Relaxed structures from a DFT study of CuCl adsorbed on Al-terminated θ-CuAl2(001) precovered with 6.8 CH3 per nm²

They can include metastable forms and reference structures, such as a clean host or a free molecule. Learned potentials proposed many of the starting structures, and made any amorphous part.

A slab (Al64C10ClCu25H30), relaxed in rev-vdW-DF2 with the first 48 atoms held:
130
Lattice="12.0884 0 0 0 12.0884 0 0 0 25" pbc="T T F"
Al 3.979 0.957 6
Al 10.023 0.957 6
Al 0.957 2.065 6
Al 7.001 2.065 6
Al 5.088 3.979 6
Al 11.132 3.979 6
Al 2.065 5.088 6
Al 8.11 5.088 6
Al 3.979 7.001 6
Al 10.023 7.001 6
Al 0.957 8.11 6
Al 7.001 8.11 6
Al 5.088 10.023 6
Al 11.132 10.023 6
Al 2.065 11.132 6
Al 8.11 11.132 6
Cu 0 0 7.218
Cu 6.044 0 7.218
Cu 3.022 3.022 7.218
Cu 9.066 3.022 7.218
Cu 0 6.044 7.218
Cu 6.044 6.044 7.218
Cu 3.022 9.066 7.218
Cu 9.066 9.066 7.218
Al 2.065 0.957 8.435
Al 8.11 0.957 8.435
Al 5.088 2.065 8.435
Al 11.132 2.065 8.435
Al 0.957 3.979 8.435
Al 7.001 3.979 8.435
Al 3.979 5.088 8.435
Al 10.023 5.088 8.435
Al 2.065 7.001 8.435
Al 8.11 7.001 8.435
Al 5.088 8.11 8.435
Al 11.132 8.11 8.435
Al 0.957 10.023 8.435
Al 7.001 10.023 8.435
Al 3.979 11.132 8.435
Al 10.023 11.132 8.435
Cu 0 0 9.653
Cu 6.044 0 9.653
Cu 3.022 3.022 9.653
Cu 9.066 3.022 9.653
Cu 0 6.044 9.653
Cu 6.044 6.044 9.653
Cu 3.022 9.066 9.653
Cu 9.066 9.066 9.653
Al 3.942 6.915 10.746
Al 2.103 11.218 10.746
Al 9.952 0.901 10.842
Al 6.981 2.071 10.76
Al 11.152 3.974 10.76
Al 8.18 5.143 10.842
Al 0.885 8.114 10.804
Al 5.159 10.018 10.804
Al 4.021 1.026 10.914
Al 1.011 2.044 10.856
Al 5.033 4 10.856
Al 2.024 5.019 10.914
Al 7.063 8.08 10.861
Al 11.07 10.053 10.861
Al 10.056 7.034 11.016
Al 8.077 11.098 11.016
Cu 3.022 9.066 11.967
Cu 12.075 0.002 12.103
Cu 9.066 3.022 12.055
Cu 6.058 6.042 12.103
Cu 6.027 0.021 12.16
Cu 0.017 6.023 12.16
Cu 3.022 3.022 12.257
Cu 9.066 9.066 12.273
Al 11.319 2.218 12.917
Al 6.814 3.826 12.917
Al 2.263 6.889 13.031
Al 5.083 8.191 13.002
Al 0.962 9.941 13.002
Al 3.781 11.244 13.031
Al 7.784 1.309 13.39
Al 10.348 4.736 13.389
Al 7.637 7.408 13.541
Al 11.18 7.933 13.537
Al 6.953 10.199 13.537
Al 10.496 10.724 13.541
Al 1.825 1.066 13.576
Al 4.883 1.861 13.609
Al 1.161 4.183 13.609
Al 4.219 4.979 13.577
Cu 3.023 9.066 14.314
C 8.436 1.37 15.267
H 9.486 1.699 15.28
H 8.647 4.343 15.279
C 9.697 4.673 15.267
C 1.381 0.985 15.522
C 4.664 5.061 15.523
C 7.577 7.168 15.511
C 11.373 7.675 15.505
C 6.759 10.457 15.505
C 10.558 10.965 15.511
C 4.764 1.567 15.583
C 1.281 4.478 15.583
H 8.351 0.442 15.838
H 0.396 1.414 15.759
H 7.851 2.149 15.782
H 10.283 3.895 15.781
H 5.65 4.634 15.758
H 9.781 5.602 15.838
H 4.669 6.125 15.815
H 7.494 6.114 15.801
H 11.593 6.633 15.767
H 0.147 8.282 15.828
H 5.899 9.849 15.829
H 6.537 11.499 15.766
H 1.374 12.01 15.815
H 10.641 12.019 15.801
H 4.384 0.573 15.859
H 1.66 5.473 15.858
H 6.68 7.688 15.879
H 11.456 10.445 15.879
H 5.762 1.686 16.031
H 4.111 2.324 16.039
H 1.937 3.723 16.038
H 0.284 4.357 16.032
H 8.451 7.604 16.012
H 9.684 10.528 16.014
H 2.131 1.492 16.143
H 3.916 4.553 16.143
H 10.497 8.008 16.08
H 7.636 10.127 16.08
Cl 3.023 9.066 16.428

A slab (Al64C10ClCu25H30), relaxed in rev-vdW-DF2 with the first 48 atoms held:
130
Lattice="12.0884 0 0 0 12.0884 0 0 0 25" pbc="T T F"
Al 3.979 0.957 6
Al 10.023 0.957 6
Al 0.957 2.065 6
Al 7.001 2.065 6
Al 5.088 3.979 6
Al 11.132 3.979 6
Al 2.065 5.088 6
Al 8.11 5.088 6
Al 3.979 7.001 6
Al 10.023 7.001 6
Al 0.957 8.11 6
Al 7.001 8.11 6
Al 5.088 10.023 6
Al 11.132 10.023 6
Al 2.065 11.132 6
Al 8.11 11.132 6
Cu 0 0 7.218
Cu 6.044 0 7.218
Cu 3.022 3.022 7.218
Cu 9.066 3.022 7.218
Cu 0 6.044 7.218
Cu 6.044 6.044 7.218
Cu 3.022 9.066 7.218
Cu 9.066 9.066 7.218
Al 2.065 0.957 8.435
Al 8.11 0.957 8.435
Al 5.088 2.065 8.435
Al 11.132 2.065 8.435
Al 0.957 3.979 8.435
Al 7.001 3.979 8.435
Al 3.979 5.088 8.435
Al 10.023 5.088 8.435
Al 2.065 7.001 8.435
Al 8.11 7.001 8.435
Al 5.088 8.11 8.435
Al 11.132 8.11 8.435
Al 0.957 10.023 8.435
Al 7.001 10.023 8.435
Al 3.979 11.132 8.435
Al 10.023 11.132 8.435
Cu 0 0 9.653
Cu 6.044 0 9.653
Cu 3.022 3.022 9.653
Cu 9.066 3.022 9.653
Cu 0 6.044 9.653
Cu 6.044 6.044 9.653
Cu 3.022 9.066 9.653
Cu 9.066 9.066 9.653
Al 3.97 7.057 10.628
Al 2.036 5.107 10.713
Al 10.033 0.968 10.83
Al 0.959 2.091 10.77
Al 5.133 3.916 10.776
Al 9.991 6.96 10.779
Al 6.975 8.131 10.794
Al 5.05 10.021 10.842
Al 8.09 11.111 10.818
Al 3.962 0.943 10.864
Al 7.106 1.967 10.901
Al 11.094 3.991 10.875
Al 8.099 4.998 10.861
Al 0.938 8.124 10.87
Al 11.159 10.015 10.86
Al 2.08 11.17 10.871
Cu 0.015 0.052 12.109
Cu 3.006 9.044 12.135
Cu 9.086 9.017 12.098
Cu 3.099 3.082 12.159
Cu 6.096 5.824 12.202
Cu 12.039 6.072 12.156
Cu 6.05 11.946 12.198
Cu 9.129 2.962 12.258
Cu 3.635 5.614 12.462
Al 5.357 2.11 12.943
Al 8.247 6.772 12.943
Al 9.811 11.285 12.931
Al 0.823 3.864 12.968
Al 5.198 7.96 13.01
Al 0.967 10.054 13.139
Al 1.717 1.348 13.411
Al 1.902 7.093 13.376
Al 10.712 7.718 13.547
Al 7.256 9.962 13.54
Al 7.929 1.026 13.62
Al 10.952 1.772 13.631
Al 10.274 4.838 13.619
Al 4.481 10.496 13.577
Al 7.353 4.104 13.664
Al 4.502 4.239 14.156
C 0.547 10.199 15.068
H 11.576 10.437 15.228
C 2.364 1.33 15.292
H 3.449 1.164 15.353
H 1.12 11.075 15.402
C 10.92 4.738 15.521
Cl 2.056 7.044 15.54
C 10.514 7.927 15.521
C 7.569 9.819 15.51
C 4.158 10.626 15.532
C 7.452 1.157 15.564
C 10.847 1.339 15.59
C 7.498 4.559 15.623
H 11.927 5.181 15.584
H 6.367 1.047 15.716
H 2.165 2.346 15.668
H 0.827 9.336 15.681
H 10.739 0.257 15.756
H 7.38 5.644 15.779
H 9.646 7.333 15.843
H 7.535 8.749 15.776
H 10.317 8.97 15.791
H 8.545 10.213 15.828
H 3.102 10.758 15.788
H 10.97 3.72 15.919
H 1.868 0.625 15.969
H 7.765 2.098 16.032
H 8.469 4.261 16.039
H 4.484 9.666 15.964
H 4.737 11.432 16.003
H 7.953 0.336 16.096
H 11.771 1.662 16.094
H 10.001 1.836 16.083
C 4.151 4.315 16.097
H 11.4 7.579 16.066
H 6.787 10.333 16.084
H 6.72 4.05 16.205
H 10.267 5.326 16.18
H 3.066 4.386 16.264
H 4.612 5.214 16.532
H 4.537 3.427 16.618

A slab (Al64C10ClCu25H30), relaxed in rev-vdW-DF2 with the first 48 atoms held:
130
Lattice="12.0884 0 0 0 12.0884 0 0 0 25" pbc="T T F"
Al 3.979 0.957 6
Al 10.023 0.957 6
Al 0.957 2.065 6
Al 7.001 2.065 6
Al 5.088 3.979 6
Al 11.132 3.979 6
Al 2.065 5.088 6
Al 8.11 5.088 6
Al 3.979 7.001 6
Al 10.023 7.001 6
Al 0.957 8.11 6
Al 7.001 8.11 6
Al 5.088 10.023 6
Al 11.132 10.023 6
Al 2.065 11.132 6
Al 8.11 11.132 6
Cu 0 0 7.218
Cu 6.044 0 7.218
Cu 3.022 3.022 7.218
Cu 9.066 3.022 7.218
Cu 0 6.044 7.218
Cu 6.044 6.044 7.218
Cu 3.022 9.066 7.218
Cu 9.066 9.066 7.218
Al 2.065 0.957 8.435
Al 8.11 0.957 8.435
Al 5.088 2.065 8.435
Al 11.132 2.065 8.435
Al 0.957 3.979 8.435
Al 7.001 3.979 8.435
Al 3.979 5.088 8.435
Al 10.023 5.088 8.435
Al 2.065 7.001 8.435
Al 8.11 7.001 8.435
Al 5.088 8.11 8.435
Al 11.132 8.11 8.435
Al 0.957 10.023 8.435
Al 7.001 10.023 8.435
Al 3.979 11.132 8.435
Al 10.023 11.132 8.435
Cu 0 0 9.653
Cu 6.044 0 9.653
Cu 3.022 3.022 9.653
Cu 9.066 3.022 9.653
Cu 0 6.044 9.653
Cu 6.044 6.044 9.653
Cu 3.022 9.066 9.653
Cu 9.066 9.066 9.653
Al 5.157 9.994 10.737
Al 3.998 1.013 10.845
Al 10.026 0.951 10.769
Al 6.942 2.151 10.839
Al 11.183 3.928 10.844
Al 2.035 5.038 10.848
Al 8.119 5.107 10.768
Al 3.956 6.928 10.843
Al 0.901 8.12 10.775
Al 8.1 11.091 10.839
Al 2.068 11.189 10.808
Al 10.056 7.062 10.86
Al 7.063 8.069 10.902
Al 11.075 10.05 10.886
Al 0.974 2.045 10.99
Al 5.042 4.028 10.999
Cu 2.986 9.019 11.979
Cu 6.055 0.028 12.086
Cu 9.076 3.03 12.079
Cu 0.021 6.065 12.132
Cu 3.011 3.032 12.226
Cu 6.06 6.069 12.159
Cu 9.056 9.073 12.24
Cu 12.059 12.081 12.162
Al 8.253 0.773 12.908
Al 9.884 5.29 12.925
Al 5.219 8.348 13.009
Al 0.816 9.832 13
Al 3.92 11.184 12.974
Al 2.069 7.11 13.347
Al 7.38 4.354 13.431
Al 1.899 0.956 13.5
Al 4.724 1.676 13.474
Al 10.737 1.684 13.451
Al 1.377 4.455 13.503
Al 4.115 5.146 13.499
Al 7.894 7.228 13.602
Al 10.985 7.89 13.592
Al 7.123 10.301 13.571
Al 10.218 10.901 13.606
Cu 3.21 9.302 14.318
C 7.548 3.828 15.346
C 10.594 2.146 15.382
H 7.75 2.751 15.427
C 1.656 0.76 15.474
C 4.914 1.599 15.452
H 10.396 3.219 15.505
C 1.133 4.334 15.47
C 4.431 5.132 15.47
C 10.899 7.35 15.519
C 7.441 7.415 15.55
C 7.084 10.787 15.514
H 11.185 6.292 15.624
C 10.534 10.682 15.574
H 0.744 0.182 15.675
H 4.878 0.539 15.743
H 8.434 4.352 15.736
H 5.304 5.748 15.722
H 6.37 7.607 15.713
Cl 2.225 7.875 15.716
H 7.144 11.876 15.657
H 9.714 1.61 15.769
H 5.849 2.023 15.834
H 0.197 3.863 15.783
H 11.596 10.53 15.82
H 2.511 0.185 15.859
H 4.072 2.112 15.937
H 1.971 3.774 15.908
H 4.584 4.126 15.877
H 1.158 5.353 15.884
H 6.123 10.441 15.93
H 1.599 1.702 16.035
H 11.459 1.865 15.991
H 6.693 4.083 15.98
H 3.558 5.572 15.967
H 9.908 7.478 15.97
H 7.992 8.24 16.02
H 9.985 9.816 15.966
H 7.705 6.488 16.081
H 11.618 7.95 16.093
H 7.889 10.328 16.101
H 10.182 11.575 16.111

A slab (Al64C10ClCu25H30), relaxed in rev-vdW-DF2 with the first 48 atoms held:
130
Lattice="12.0884 0 0 0 12.0884 0 0 0 25" pbc="T T F"
Al 3.979 0.957 6
Al 10.023 0.957 6
Al 0.957 2.065 6
Al 7.001 2.065 6
Al 5.088 3.979 6
Al 11.132 3.979 6
Al 2.065 5.088 6
Al 8.11 5.088 6
Al 3.979 7.001 6
Al 10.023 7.001 6
Al 0.957 8.11 6
Al 7.001 8.11 6
Al 5.088 10.023 6
Al 11.132 10.023 6
Al 2.065 11.132 6
Al 8.11 11.132 6
Cu 0 0 7.218
Cu 6.044 0 7.218
Cu 3.022 3.022 7.218
Cu 9.066 3.022 7.218
Cu 0 6.044 7.218
Cu 6.044 6.044 7.218
Cu 3.022 9.066 7.218
Cu 9.066 9.066 7.218
Al 2.065 0.957 8.435
Al 8.11 0.957 8.435
Al 5.088 2.065 8.435
Al 11.132 2.065 8.435
Al 0.957 3.979 8.435
Al 7.001 3.979 8.435
Al 3.979 5.088 8.435
Al 10.023 5.088 8.435
Al 2.065 7.001 8.435
Al 8.11 7.001 8.435
Al 5.088 8.11 8.435
Al 11.132 8.11 8.435
Al 0.957 10.023 8.435
Al 7.001 10.023 8.435
Al 3.979 11.132 8.435
Al 10.023 11.132 8.435
Cu 0 0 9.653
Cu 6.044 0 9.653
Cu 3.022 3.022 9.653
Cu 9.066 3.022 9.653
Cu 0 6.044 9.653
Cu 6.044 6.044 9.653
Cu 3.022 9.066 9.653
Cu 9.066 9.066 9.653
Al 10.03 0.995 10.848
Al 0.941 2.1 10.772
Al 5.118 3.962 10.761
Al 2.101 5.138 10.832
Al 10.032 7 10.815
Al 1.004 8.075 10.823
Al 6.97 8.157 10.755
Al 11.177 9.97 10.822
Al 5.033 10.065 10.838
Al 8.097 11.145 10.819
Al 3.939 0.924 10.858
Al 7.059 2.033 10.865
Al 11.069 4.028 10.876
Al 8.113 5.06 10.856
Al 3.972 7.001 10.874
Al 2.071 11.112 10.88
Cu 0.071 0.03 12.079
Cu 3.038 3.057 12.077
Cu 6.048 6.003 12.123
Cu 12.049 6.089 12.143
Cu 9.054 9.079 12.076
Cu 9.059 3.031 12.25
Cu 3.005 9.088 12.171
Cu 6.059 12.052 12.174
Al 5.286 2.22 12.925
Al 0.81 3.91 12.933
Al 8.286 6.87 12.944
Al 9.796 11.3 12.943
Al 5.327 8.187 12.98
Al 0.832 10.031 13.271
Al 4.365 4.716 13.432
Al 1.726 1.415 13.457
Al 10.966 2.046 13.518
Al 1.584 7.42 13.46
Al 10.893 8.061 13.494
Al 4.463 10.669 13.533
Al 7.864 1.153 13.587
Al 7.23 4.231 13.605
Al 10.221 4.987 13.591
Al 7.275 10.108 13.576
Cu 11.623 12.065 14.426
C 2.388 1.52 15.337
H 3.487 1.466 15.371
C 3.972 4.734 15.378
C 1.983 7.231 15.392
C 7.28 4.743 15.549
C 10.747 4.833 15.528
C 10.47 8.141 15.452
C 7.577 10.003 15.549
C 4.228 10.856 15.492
C 7.54 1.304 15.561
H 2.894 4.722 15.58
H 11.841 4.774 15.648
H 3.062 7.262 15.596
Cl 0.736 10.506 15.583
C 10.918 1.51 15.656
H 9.975 2.07 15.713
H 2.097 2.519 15.697
H 6.954 5.791 15.654
H 9.533 7.636 15.724
H 10.37 9.202 15.718
H 6.47 1.161 15.782
H 4.398 3.806 15.788
H 1.564 6.317 15.835
H 7.489 8.944 15.845
H 3.19 11.044 15.781
H 4.421 5.582 15.912
H 1.524 8.093 15.895
H 4.538 9.902 15.946
H 8.571 10.356 15.859
H 4.86 11.656 15.903
H 1.982 0.767 16.022
H 7.833 2.276 15.978
H 8.274 4.657 16.005
H 10.408 5.738 16.047
H 8.098 0.52 16.092
H 11.714 2.094 16.134
H 10.309 3.977 16.053
H 6.586 4.119 16.13
H 11.289 7.725 16.056
H 6.82 10.571 16.104
H 10.717 0.625 16.29

A slab (Al64C10ClCu25H30), relaxed in rev-vdW-DF2 with the first 48 atoms held:
130
Lattice="12.0884 0 0 0 12.0884 0 0 0 25" pbc="T T F"
Al 3.979 0.957 6
Al 10.023 0.957 6
Al 0.957 2.065 6
Al 7.001 2.065 6
Al 5.088 3.979 6
Al 11.132 3.979 6
Al 2.065 5.088 6
Al 8.11 5.088 6
Al 3.979 7.001 6
Al 10.023 7.001 6
Al 0.957 8.11 6
Al 7.001 8.11 6
Al 5.088 10.023 6
Al 11.132 10.023 6
Al 2.065 11.132 6
Al 8.11 11.132 6
Cu 0 0 7.218
Cu 6.044 0 7.218
Cu 3.022 3.022 7.218
Cu 9.066 3.022 7.218
Cu 0 6.044 7.218
Cu 6.044 6.044 7.218
Cu 3.022 9.066 7.218
Cu 9.066 9.066 7.218
Al 2.065 0.957 8.435
Al 8.11 0.957 8.435
Al 5.088 2.065 8.435
Al 11.132 2.065 8.435
Al 0.957 3.979 8.435
Al 7.001 3.979 8.435
Al 3.979 5.088 8.435
Al 10.023 5.088 8.435
Al 2.065 7.001 8.435
Al 8.11 7.001 8.435
Al 5.088 8.11 8.435
Al 11.132 8.11 8.435
Al 0.957 10.023 8.435
Al 7.001 10.023 8.435
Al 3.979 11.132 8.435
Al 10.023 11.132 8.435
Cu 0 0 9.653
Cu 6.044 0 9.653
Cu 3.022 3.022 9.653
Cu 9.066 3.022 9.653
Cu 0 6.044 9.653
Cu 6.044 6.044 9.653
Cu 3.022 9.066 9.653
Cu 9.066 9.066 9.653
Al 3.972 7.058 10.632
Al 2.039 5.109 10.7
Al 10.035 0.97 10.832
Al 0.964 2.091 10.776
Al 5.132 3.917 10.776
Al 9.989 6.958 10.777
Al 6.973 8.129 10.799
Al 5.05 10.021 10.84
Al 8.093 11.113 10.816
Al 3.962 0.941 10.862
Al 7.107 1.969 10.9
Al 11.098 3.991 10.877
Al 8.094 4.998 10.863
Al 0.937 8.13 10.867
Al 11.158 10.019 10.864
Al 2.078 11.17 10.871
Cu 0.017 0.06 12.114
Cu 9.083 9.018 12.095
Cu 3.003 9.052 12.134
Cu 3.106 3.081 12.16
Cu 6.087 5.82 12.221
Cu 12.043 6.08 12.152
Cu 6.051 11.947 12.194
Cu 9.132 2.966 12.256
Cu 3.611 5.616 12.463
Al 5.357 2.109 12.944
Al 8.252 6.771 12.942
Al 9.812 11.286 12.933
Al 0.841 3.885 12.968
Al 5.189 7.964 13.014
Al 0.971 10.068 13.152
Al 1.706 1.371 13.429
Al 1.894 7.115 13.382
Al 10.722 7.733 13.538
Al 7.253 9.961 13.538
Al 7.927 1.026 13.619
Al 10.95 1.783 13.628
Al 10.284 4.847 13.616
Al 4.479 10.505 13.572
Al 7.372 4.103 13.671
Al 4.545 4.264 14.142
C 0.555 10.233 15.082
H 11.585 10.474 15.24
C 2.349 1.37 15.312
H 3.431 1.184 15.382
H 1.13 11.109 15.409
C 10.95 4.762 15.512
Cl 2.069 7.074 15.544
C 10.529 7.946 15.511
C 7.563 9.803 15.506
C 4.152 10.651 15.524
C 7.436 1.139 15.561
C 10.817 1.365 15.589
C 7.546 4.539 15.632
H 11.938 5.248 15.565
H 6.351 1.008 15.7
H 2.166 2.394 15.673
H 0.834 9.373 15.7
H 10.674 0.288 15.762
H 7.479 5.627 15.798
H 9.67 7.344 15.84
H 7.541 8.729 15.759
H 10.321 8.988 15.775
H 8.533 10.203 15.833
H 3.101 10.817 15.78
H 11.052 3.745 15.905
H 1.836 0.682 15.996
H 7.727 2.08 16.04
H 8.504 4.193 16.041
H 4.449 9.684 15.961
H 4.756 11.442 15.993
H 7.945 0.321 16.091
H 11.747 1.662 16.099
H 9.983 1.892 16.07
C 4.189 4.352 16.081
H 11.421 7.612 16.056
H 6.773 10.3 16.084
H 6.746 4.062 16.213
H 3.105 4.434 16.247
H 10.28 5.316 16.182
H 4.657 5.249 16.514
H 4.565 3.463 16.608

A slab (Al64C10ClCu25H30), relaxed in rev-vdW-DF2 with the first 48 atoms held:
130
Lattice="12.0884 0 0 0 12.0884 0 0 0 25" pbc="T T F"
Al 3.979 0.957 6
Al 10.023 0.957 6
Al 0.957 2.065 6
Al 7.001 2.065 6
Al 5.088 3.979 6
Al 11.132 3.979 6
Al 2.065 5.088 6
Al 8.11 5.088 6
Al 3.979 7.001 6
Al 10.023 7.001 6
Al 0.957 8.11 6
Al 7.001 8.11 6
Al 5.088 10.023 6
Al 11.132 10.023 6
Al 2.065 11.132 6
Al 8.11 11.132 6
Cu 0 0 7.218
Cu 6.044 0 7.218
Cu 3.022 3.022 7.218
Cu 9.066 3.022 7.218
Cu 0 6.044 7.218
Cu 6.044 6.044 7.218
Cu 3.022 9.066 7.218
Cu 9.066 9.066 7.218
Al 2.065 0.957 8.435
Al 8.11 0.957 8.435
Al 5.088 2.065 8.435
Al 11.132 2.065 8.435
Al 0.957 3.979 8.435
Al 7.001 3.979 8.435
Al 3.979 5.088 8.435
Al 10.023 5.088 8.435
Al 2.065 7.001 8.435
Al 8.11 7.001 8.435
Al 5.088 8.11 8.435
Al 11.132 8.11 8.435
Al 0.957 10.023 8.435
Al 7.001 10.023 8.435
Al 3.979 11.132 8.435
Al 10.023 11.132 8.435
Cu 0 0 9.653
Cu 6.044 0 9.653
Cu 3.022 3.022 9.653
Cu 9.066 3.022 9.653
Cu 0 6.044 9.653
Cu 6.044 6.044 9.653
Cu 3.022 9.066 9.653
Cu 9.066 9.066 9.653
Al 11.155 9.983 10.749
Al 0.925 2.1 10.757
Al 5.112 3.953 10.768
Al 10.042 6.989 10.825
Al 1 8.074 10.828
Al 6.976 8.15 10.762
Al 5.041 10.061 10.829
Al 8.091 11.142 10.841
Al 3.962 0.938 10.868
Al 10.016 0.988 10.863
Al 7.055 2.025 10.88
Al 11.067 4.03 10.887
Al 2.086 5.113 10.858
Al 8.115 5.053 10.855
Al 3.965 6.978 10.853
Al 2.083 11.16 10.856
Cu 12.083 0.058 12.111
Cu 3.023 3.028 12.081
Cu 6.054 5.998 12.119
Cu 3.016 9.066 12.127
Cu 9.065 9.06 12.088
Cu 9.069 3.027 12.247
Cu 12.082 6.096 12.19
Cu 6.049 12.045 12.191
Al 8.296 6.847 12.942
Al 5.276 2.215 12.973
Al 0.771 3.835 12.95
Al 5.308 8.172 12.962
Al 0.715 9.965 12.954
Al 9.88 11.247 12.957
Al 1.728 1.305 13.382
Al 4.324 4.742 13.398
Al 7.984 1.064 13.509
Al 1.58 7.505 13.543
Al 4.443 10.642 13.534
Al 10.93 1.839 13.604
Al 7.212 4.223 13.598
Al 10.23 4.934 13.604
Al 10.846 8.03 13.579
Al 7.271 10.095 13.557
C 2.22 1.214 15.29
C 3.761 4.851 15.287
H 6.449 0.711 15.38
H 2.67 4.942 15.387
H 3.304 1.139 15.452
C 7.478 1.165 15.484
C 1.958 7.522 15.492
C 7.527 9.961 15.537
C 4.023 10.627 15.475
C 10.89 1.386 15.559
C 7.266 4.68 15.555
C 10.683 4.81 15.55
C 10.583 8.191 15.553
H 2.938 10.611 15.646
H 11 0.299 15.71
H 1.907 2.173 15.736
H 11.757 4.992 15.714
H 7.234 5.774 15.687
H 3.038 7.519 15.695
H 1.729 0.404 15.846
H 7.525 2.239 15.764
H 4.05 3.9 15.767
H 4.233 5.668 15.85
H 7.438 8.893 15.802
H 10.703 9.255 15.819
H 9.588 7.869 15.893
H 1.544 8.463 15.887
H 4.44 9.692 15.881
H 8.51 10.309 15.887
H 10.437 3.838 15.994
H 1.5 6.689 16.044
H 4.443 11.466 16.049
H 8.129 0.543 16.109
H 9.968 1.705 16.061
H 11.732 1.879 16.068
H 6.384 4.265 16.07
H 8.164 4.317 16.075
H 10.125 5.582 16.098
H 11.339 7.622 16.109
H 6.747 10.499 16.094
Cu 5.952 1.654 16.807
Cl 4.468 2.238 18.122

A slab (Al64C10ClCu25H30), relaxed in rev-vdW-DF2 with the first 48 atoms held:
130
Lattice="12.0884 0 0 0 12.0884 0 0 0 25" pbc="T T F"
Al 3.979 0.957 6
Al 10.023 0.957 6
Al 0.957 2.065 6
Al 7.001 2.065 6
Al 5.088 3.979 6
Al 11.132 3.979 6
Al 2.065 5.088 6
Al 8.11 5.088 6
Al 3.979 7.001 6
Al 10.023 7.001 6
Al 0.957 8.11 6
Al 7.001 8.11 6
Al 5.088 10.023 6
Al 11.132 10.023 6
Al 2.065 11.132 6
Al 8.11 11.132 6
Cu 0 0 7.218
Cu 6.044 0 7.218
Cu 3.022 3.022 7.218
Cu 9.066 3.022 7.218
Cu 0 6.044 7.218
Cu 6.044 6.044 7.218
Cu 3.022 9.066 7.218
Cu 9.066 9.066 7.218
Al 2.065 0.957 8.435
Al 8.11 0.957 8.435
Al 5.088 2.065 8.435
Al 11.132 2.065 8.435
Al 0.957 3.979 8.435
Al 7.001 3.979 8.435
Al 3.979 5.088 8.435
Al 10.023 5.088 8.435
Al 2.065 7.001 8.435
Al 8.11 7.001 8.435
Al 5.088 8.11 8.435
Al 11.132 8.11 8.435
Al 0.957 10.023 8.435
Al 7.001 10.023 8.435
Al 3.979 11.132 8.435
Al 10.023 11.132 8.435
Cu 0 0 9.653
Cu 6.044 0 9.653
Cu 3.022 3.022 9.653
Cu 9.066 3.022 9.653
Cu 0 6.044 9.653
Cu 6.044 6.044 9.653
Cu 3.022 9.066 9.653
Cu 9.066 9.066 9.653
Al 10.009 0.983 10.849
Al 0.927 2.095 10.752
Al 5.12 3.953 10.757
Al 2.096 5.125 10.843
Al 8.112 5.056 10.844
Al 10.044 6.991 10.826
Al 0.999 8.078 10.835
Al 6.977 8.146 10.766
Al 11.157 9.985 10.771
Al 5.038 10.061 10.831
Al 8.084 11.135 10.828
Al 3.951 0.928 10.863
Al 7.065 2.019 10.877
Al 11.068 4.026 10.889
Al 3.971 6.987 10.858
Al 2.07 11.149 10.869
Cu 12.078 0.054 12.132
Cu 3.034 3.036 12.071
Cu 6.057 5.998 12.124
Cu 3.012 9.071 12.131
Cu 9.06 9.053 12.094
Cu 9.057 3.031 12.243
Cu 12.079 6.089 12.179
Cu 6.048 12.043 12.19
Al 5.288 2.219 12.937
Al 0.799 3.847 12.93
Al 9.833 11.276 12.935
Al 8.318 6.82 12.954
Al 5.318 8.178 12.969
Al 0.719 9.975 13.02
Al 1.737 1.319 13.376
Al 4.34 4.729 13.406
Al 10.941 1.902 13.517
Al 1.589 7.483 13.526
Al 4.438 10.647 13.536
Al 7.903 1.114 13.588
Al 7.219 4.217 13.613
Al 10.247 4.918 13.62
Al 10.862 8.028 13.58
Al 7.277 10.114 13.578
C 2.358 1.315 15.263
H 3.458 1.331 15.306
C 3.82 4.76 15.319
H 2.73 4.808 15.448
H 10.388 0.377 15.455
C 10.835 1.418 15.502
C 10.901 4.743 15.517
C 2.022 7.432 15.455
C 10.49 8.091 15.537
C 4.041 10.664 15.477
C 7.537 1.293 15.552
C 7.197 4.701 15.561
H 3.108 7.426 15.625
C 7.519 9.983 15.556
H 2.007 2.258 15.716
H 4.163 3.803 15.742
H 11.634 3.937 15.664
H 6.918 5.762 15.677
H 2.964 10.642 15.692
H 6.459 1.193 15.761
H 11.894 1.511 15.848
H 11.403 5.688 15.766
H 7.44 8.918 15.835
H 10.288 9.142 15.791
H 2.009 0.476 15.882
H 4.278 5.574 15.897
H 9.626 7.489 15.854
H 1.619 8.36 15.893
H 4.474 9.737 15.888
H 8.493 10.347 15.911
H 7.868 2.256 15.961
H 1.579 6.58 15.988
H 4.486 11.514 16.013
H 8.053 0.494 16.103
H 10.194 2.036 16.14
H 6.449 4.097 16.094
H 8.163 4.555 16.06
H 11.365 7.795 16.132
H 6.73 10.53 16.092
H 10.094 4.598 16.251
Cu 11.641 11.858 16.523
Cl 0.614 10.336 17.439
